Relaxed structures: P-6m2 WC(10-11) on Pnma SrTa2O6(100)

4 cells of WC(10-11) on 1 of SrTa2O6(100), with [1-210] along [001]; the film is strained by +0.6% and −3.5% in the plane and +0.9% along its normal. The learned potential PET-MAD placed the film on the substrate, for up to three pairs of terminations. DFT then relaxed up to 6 Å on each side of the interface, with the rest of the substrate held and the rest of the film rigid, and the same atoms of each slab alone.

The interface (28 C, 48 O, 8 Sr, 16 Ta and 28 W atoms), relaxed in r2SCAN+rVV10:
128
Lattice="5.6083 0 0 0 7.6219 0 0 0 48" pbc="T T F"
O 3.246 0.171 6.561
O 3.256 3.652 6.564
Sr 4.843 1.908 6.954
O 1.987 5.719 8.008
Ta 2.438 3.85 8.153
Ta 2.435 7.589 8.152
O 0.524 0.361 8.533
O 2.75 1.909 8.517
O 0.526 3.454 8.532
O 3.594 4.256 9.626
O 3.592 7.184 9.626
Ta 5.375 0.009 10.29
Ta 5.375 3.795 10.29
O 0.252 5.718 10.284
O 4.867 1.907 10.461
Sr 2.585 5.718 11.491
O 1.221 0.266 11.589
O 1.223 3.549 11.588
O 4.384 4.075 12.126
O 4.384 7.357 12.126
Sr 3.018 1.905 12.296
O 0.789 5.716 13.29
Ta 0.212 3.841 13.428
Ta 0.212 7.592 13.428
O 5.426 1.905 13.477
O 2.023 0.383 14.201
O 2.023 3.428 14.201
O 4.827 4.194 15.022
O 4.827 7.239 15.022
O 2.621 5.716 15.746
Ta 3.016 0.03 15.795
Ta 3.016 3.781 15.795
O 3.594 1.905 15.934
Sr 0.214 5.716 16.927
O 1.58 0.264 17.097
O 1.58 3.547 17.097
O 4.028 4.075 17.628
O 4.028 7.357 17.628
Sr 5.394 1.905 17.798
O 2.015 5.716 18.792
Ta 2.592 3.841 18.931
Ta 2.592 7.592 18.931
O 2.987 1.905 18.979
O 0.781 0.383 19.704
O 0.781 3.428 19.704
O 3.586 4.194 20.524
O 3.586 7.239 20.524
O 0.183 5.716 21.248
Ta 5.396 0.03 21.297
Ta 5.396 3.781 21.297
O 4.819 1.905 21.436
Sr 2.59 5.716 22.43
O 1.224 0.264 22.599
O 1.224 3.547 22.599
O 4.376 4.079 23.117
O 4.377 7.351 23.117
Sr 3.017 1.892 23.323
O 5.412 1.906 24.428
Ta 0.215 3.819 24.405
O 0.769 5.711 24.372
Ta 0.193 7.609 24.436
O 1.981 0.373 25.244
O 1.986 3.443 25.284
O 4.8 4.097 25.991
O 4.766 7.307 25.994
Ta 3.094 3.643 26.84
O 2.82 5.704 26.848
Ta 2.969 0.004 26.86
O 3.586 1.85 26.964
Sr 0.319 5.7 27.424
O 1.382 0.179 27.998
O 1.851 3.687 28.338
W 2.037 0.255 29.878
W 4.741 0.299 29.903
W 0.512 4.002 29.941
W 3.343 4.066 29.882
C 4.782 5.702 30.115
C 0.532 1.856 30.202
C 3.359 1.89 30.209
C 1.966 5.711 30.174
W 0.554 6.168 31.735
W 3.364 6.162 31.742
W 1.962 2.34 31.763
W 4.761 2.361 31.774
C 4.756 0.176 32.03
C 1.959 0.177 32.06
C 0.562 3.991 32.052
C 3.365 3.996 32.054
W 0.561 0.656 33.657
W 3.363 0.658 33.661
W 1.962 4.471 33.657
W 4.764 4.478 33.661
C 1.962 2.287 33.961
C 4.766 2.29 33.961
C 0.559 6.104 33.95
C 3.361 6.102 33.953
W 0.559 2.776 35.552
W 3.363 2.776 35.552
W 1.961 6.587 35.552
W 4.765 6.587 35.552
C 0.559 0.598 35.86
C 3.363 0.598 35.86
C 1.961 4.409 35.86
C 4.765 4.409 35.86
W 1.961 1.1 37.457
W 4.765 1.1 37.457
W 0.559 4.911 37.457
W 3.363 4.911 37.457
C 0.557 2.728 37.758
C 3.362 2.728 37.758
C 1.96 6.539 37.758
C 4.764 6.539 37.758
W 1.96 3.232 39.377
W 4.764 3.232 39.377
W 0.558 7.043 39.377
W 3.362 7.043 39.377
C 1.96 1.06 39.668
C 4.764 1.06 39.668
C 0.558 4.871 39.668
C 3.362 4.871 39.668
W 0.562 1.577 41.234
W 3.366 1.577 41.234
W 1.964 5.388 41.234
W 4.768 5.388 41.234
C 1.957 3.169 41.521
C 4.761 3.169 41.521
C 0.555 6.98 41.521
C 3.359 6.98 41.521

The strained slab of P-6m2 WC(10-11) alone (28 C and 28 W atoms), relaxed in r2SCAN+rVV10:
56
Lattice="5.6083 0 0 0 7.6219 0 0 0 25.6" pbc="T T F"
W 1.552 0.248 7.003
W 4.356 0.248 7.003
W 0.15 4.059 7.003
W 2.954 4.059 7.003
C 0.15 1.874 7.251
C 2.954 1.874 7.251
C 1.552 5.685 7.251
C 4.356 5.685 7.251
W 1.552 2.353 8.835
W 4.356 2.353 8.835
W 0.15 6.164 8.835
W 2.954 6.164 8.835
C 1.552 0.184 9.104
C 4.356 0.184 9.104
C 0.15 3.995 9.104
C 2.954 3.995 9.104
W 0.15 0.67 10.723
W 2.954 0.67 10.723
W 1.552 4.481 10.723
W 4.356 4.481 10.723
C 1.552 2.299 11.025
C 4.356 2.299 11.025
C 0.15 6.11 11.025
C 2.954 6.11 11.025
W 0.15 2.794 12.616
W 2.954 2.794 12.616
W 1.552 6.605 12.616
W 4.356 6.605 12.616
C 0.15 0.616 12.924
C 2.954 0.616 12.924
C 1.552 4.427 12.924
C 4.356 4.427 12.924
W 1.552 1.119 14.522
W 4.356 1.119 14.522
W 0.15 4.93 14.522
W 2.954 4.93 14.522
C 0.148 2.746 14.823
C 2.952 2.746 14.823
C 1.55 6.557 14.823
C 4.354 6.557 14.823
W 1.551 3.251 16.441
W 4.355 3.251 16.441
W 0.149 7.062 16.441
W 2.953 7.062 16.441
C 1.551 1.078 16.732
C 4.355 1.078 16.732
C 0.149 4.889 16.732
C 2.953 4.889 16.732
W 0.152 1.595 18.299
W 2.957 1.595 18.299
W 1.555 5.406 18.299
W 4.359 5.406 18.299
C 1.548 3.187 18.585
C 4.352 3.187 18.585
C 0.146 6.998 18.585
C 2.95 6.998 18.585
